Relaxed structures from a DFT study of a single Mo adatom at a close-packed step, with Ni in every second site of its edge, of Mo(110)

They can include metastable forms and reference structures, such as a clean host or a free molecule. Learned potentials proposed many of the starting structures, and made any amorphous part.

A clean slab (Mo78Ni2, net moment 1 μB), relaxed in r2SCAN+rVV10 with the first 40 atoms held:
80
Lattice="10.8887 0 0 0 11.7612 0 0 0 24.7" pbc="T T F"
Mo 0.907 3.36 2
Mo 3.63 3.36 2
Mo 6.352 3.36 2
Mo 9.074 3.36 2
Mo 1.815 0.84 2.485
Mo 4.537 0.84 2.485
Mo 7.259 0.84 2.485
Mo 9.981 0.84 2.485
Mo 0 10.081 2.97
Mo 2.722 10.081 2.97
Mo 5.444 10.081 2.97
Mo 8.166 10.081 2.97
Mo 0.907 7.561 3.455
Mo 3.63 7.561 3.455
Mo 6.352 7.561 3.455
Mo 9.074 7.561 3.455
Mo 1.815 5.04 3.94
Mo 4.537 5.04 3.94
Mo 7.259 5.04 3.94
Mo 9.981 5.04 3.94
Mo 0 2.52 4.425
Mo 2.722 2.52 4.425
Mo 5.444 2.52 4.425
Mo 8.166 2.52 4.425
Mo 0.907 0 4.91
Mo 3.63 0 4.91
Mo 6.352 0 4.91
Mo 9.074 0 4.91
Mo 1.815 9.241 5.395
Mo 4.537 9.241 5.395
Mo 7.259 9.241 5.395
Mo 9.981 9.241 5.395
Mo 0 6.721 5.88
Mo 2.722 6.721 5.88
Mo 5.444 6.721 5.88
Mo 8.166 6.721 5.88
Mo 0.907 4.2 6.365
Mo 3.63 4.2 6.365
Mo 6.352 4.2 6.365
Mo 9.074 4.2 6.365
Mo 1.802 1.652 6.873
Mo 4.514 1.655 6.883
Mo 7.246 1.652 6.873
Mo 9.959 1.655 6.883
Mo 2.686 10.906 7.366
Mo 5.414 10.904 7.361
Mo 8.13 10.906 7.366
Mo 10.859 10.904 7.361
Mo 0.882 8.386 7.833
Mo 3.602 8.392 7.832
Mo 6.327 8.386 7.833
Mo 9.047 8.392 7.832
Mo 1.798 5.875 8.314
Mo 4.506 5.87 8.321
Mo 7.242 5.875 8.314
Mo 9.95 5.87 8.321
Mo 0.017 3.366 8.74
Mo 5.461 3.366 8.74
Mo 2.737 3.327 8.821
Mo 8.181 3.327 8.821
Mo 3.599 0.784 9.336
Mo 9.043 0.784 9.336
Mo 0.872 0.856 9.325
Mo 6.317 0.856 9.325
Mo 1.836 10.075 9.691
Mo 4.547 10.063 9.691
Mo 7.28 10.075 9.691
Mo 9.992 10.063 9.691
Mo 2.711 7.537 10.181
Mo 8.156 7.537 10.181
Mo 5.436 7.554 10.156
Mo 10.88 7.554 10.156
Mo 0.892 4.972 10.592
Mo 6.337 4.972 10.592
Mo 3.595 5.077 10.613
Mo 9.039 5.077 10.613
Ni 4.584 2.626 10.818
Ni 10.028 2.626 10.818
Mo 1.872 2.581 11.003
Mo 7.316 2.581 11.003

A clean slab (Mo78Ni2), relaxed in PBEsol with the first 40 atoms held:
80
Lattice="10.8412 0 0 0 11.7099 0 0 0 24.5923" pbc="T T F"
Mo 0.903 3.346 1.991
Mo 3.614 3.346 1.991
Mo 6.324 3.346 1.991
Mo 9.034 3.346 1.991
Mo 1.807 0.836 2.474
Mo 4.517 0.836 2.474
Mo 7.228 0.836 2.474
Mo 9.938 0.836 2.474
Mo 0 10.037 2.957
Mo 2.71 10.037 2.957
Mo 5.421 10.037 2.957
Mo 8.131 10.037 2.957
Mo 0.903 7.528 3.44
Mo 3.614 7.528 3.44
Mo 6.324 7.528 3.44
Mo 9.034 7.528 3.44
Mo 1.807 5.018 3.923
Mo 4.517 5.018 3.923
Mo 7.228 5.018 3.923
Mo 9.938 5.018 3.923
Mo 0 2.509 4.406
Mo 2.71 2.509 4.406
Mo 5.421 2.509 4.406
Mo 8.131 2.509 4.406
Mo 0.903 0 4.889
Mo 3.614 0 4.889
Mo 6.324 0 4.889
Mo 9.034 0 4.889
Mo 1.807 9.201 5.372
Mo 4.517 9.201 5.372
Mo 7.228 9.201 5.372
Mo 9.938 9.201 5.372
Mo 0 6.691 5.855
Mo 2.71 6.691 5.855
Mo 5.421 6.691 5.855
Mo 8.131 6.691 5.855
Mo 0.903 4.182 6.337
Mo 3.614 4.182 6.337
Mo 6.324 4.182 6.337
Mo 9.034 4.182 6.337
Mo 1.793 1.647 6.84
Mo 7.214 1.647 6.84
Mo 4.494 1.649 6.852
Mo 9.915 1.649 6.852
Mo 2.675 10.861 7.328
Mo 5.392 10.861 7.327
Mo 8.095 10.861 7.328
Mo 10.813 10.861 7.327
Mo 0.879 8.353 7.795
Mo 3.588 8.358 7.795
Mo 6.3 8.353 7.795
Mo 9.009 8.358 7.795
Mo 4.488 5.846 8.281
Mo 9.909 5.846 8.281
Mo 1.791 5.851 8.274
Mo 7.211 5.851 8.274
Mo 0.02 3.349 8.698
Mo 5.441 3.349 8.698
Mo 2.728 3.311 8.777
Mo 8.148 3.311 8.777
Mo 3.578 0.776 9.289
Mo 8.998 0.776 9.289
Mo 0.867 0.851 9.282
Mo 6.287 0.851 9.282
Mo 1.824 10.027 9.644
Mo 4.526 10.018 9.643
Mo 7.245 10.027 9.644
Mo 9.947 10.018 9.643
Mo 2.7 7.51 10.128
Mo 5.412 7.519 10.108
Mo 8.121 7.51 10.128
Mo 10.833 7.519 10.108
Mo 0.892 4.955 10.541
Mo 6.313 4.955 10.541
Mo 3.583 5.059 10.56
Mo 9.003 5.059 10.56
Ni 4.555 2.615 10.775
Ni 9.976 2.615 10.775
Mo 1.858 2.574 10.946
Mo 7.279 2.574 10.946

A clean slab (Mo78Ni2), relaxed in RPBE with the first 40 atoms held:
80
Lattice="10.9981 0 0 0 11.8794 0 0 0 24.9482" pbc="T T F"
Mo 0.916 3.394 2.02
Mo 3.666 3.394 2.02
Mo 6.415 3.394 2.02
Mo 9.165 3.394 2.02
Mo 1.833 0.849 2.51
Mo 4.583 0.849 2.51
Mo 7.332 0.849 2.51
Mo 10.082 0.849 2.51
Mo 0 10.182 3
Mo 2.75 10.182 3
Mo 5.499 10.182 3
Mo 8.249 10.182 3
Mo 0.916 7.637 3.49
Mo 3.666 7.637 3.49
Mo 6.415 7.637 3.49
Mo 9.165 7.637 3.49
Mo 1.833 5.091 3.98
Mo 4.583 5.091 3.98
Mo 7.332 5.091 3.98
Mo 10.082 5.091 3.98
Mo 0 2.546 4.47
Mo 2.75 2.546 4.47
Mo 5.499 2.546 4.47
Mo 8.249 2.546 4.47
Mo 0.916 0 4.959
Mo 3.666 0 4.959
Mo 6.415 0 4.959
Mo 9.165 0 4.959
Mo 1.833 9.334 5.449
Mo 4.583 9.334 5.449
Mo 7.332 9.334 5.449
Mo 10.082 9.334 5.449
Mo 0 6.788 5.939
Mo 2.75 6.788 5.939
Mo 5.499 6.788 5.939
Mo 8.249 6.788 5.939
Mo 0.916 4.243 6.429
Mo 3.666 4.243 6.429
Mo 6.415 4.243 6.429
Mo 9.165 4.243 6.429
Mo 1.817 1.671 6.941
Mo 7.316 1.671 6.941
Mo 4.557 1.672 6.954
Mo 10.056 1.672 6.954
Mo 2.709 11.017 7.437
Mo 5.467 11.015 7.433
Mo 8.209 11.017 7.437
Mo 10.966 11.015 7.433
Mo 0.891 8.472 7.911
Mo 3.638 8.478 7.91
Mo 6.39 8.472 7.911
Mo 9.137 8.478 7.91
Mo 1.817 5.934 8.398
Mo 4.553 5.93 8.406
Mo 7.316 5.934 8.398
Mo 10.052 5.93 8.406
Mo 0.019 3.4 8.832
Mo 5.518 3.4 8.832
Mo 2.769 3.36 8.915
Mo 8.268 3.36 8.915
Mo 3.636 0.79 9.416
Mo 9.135 0.79 9.416
Mo 0.884 0.868 9.415
Mo 6.383 0.868 9.415
Mo 1.851 10.178 9.779
Mo 4.59 10.168 9.778
Mo 7.35 10.178 9.779
Mo 10.089 10.168 9.778
Mo 2.739 7.618 10.273
Mo 5.493 7.633 10.25
Mo 8.239 7.618 10.273
Mo 10.992 7.633 10.25
Mo 0.909 5.027 10.694
Mo 6.409 5.027 10.694
Mo 3.638 5.137 10.712
Mo 9.137 5.137 10.712
Ni 4.632 2.644 10.963
Ni 10.131 2.644 10.963
Mo 1.889 2.608 11.108
Mo 7.388 2.608 11.108
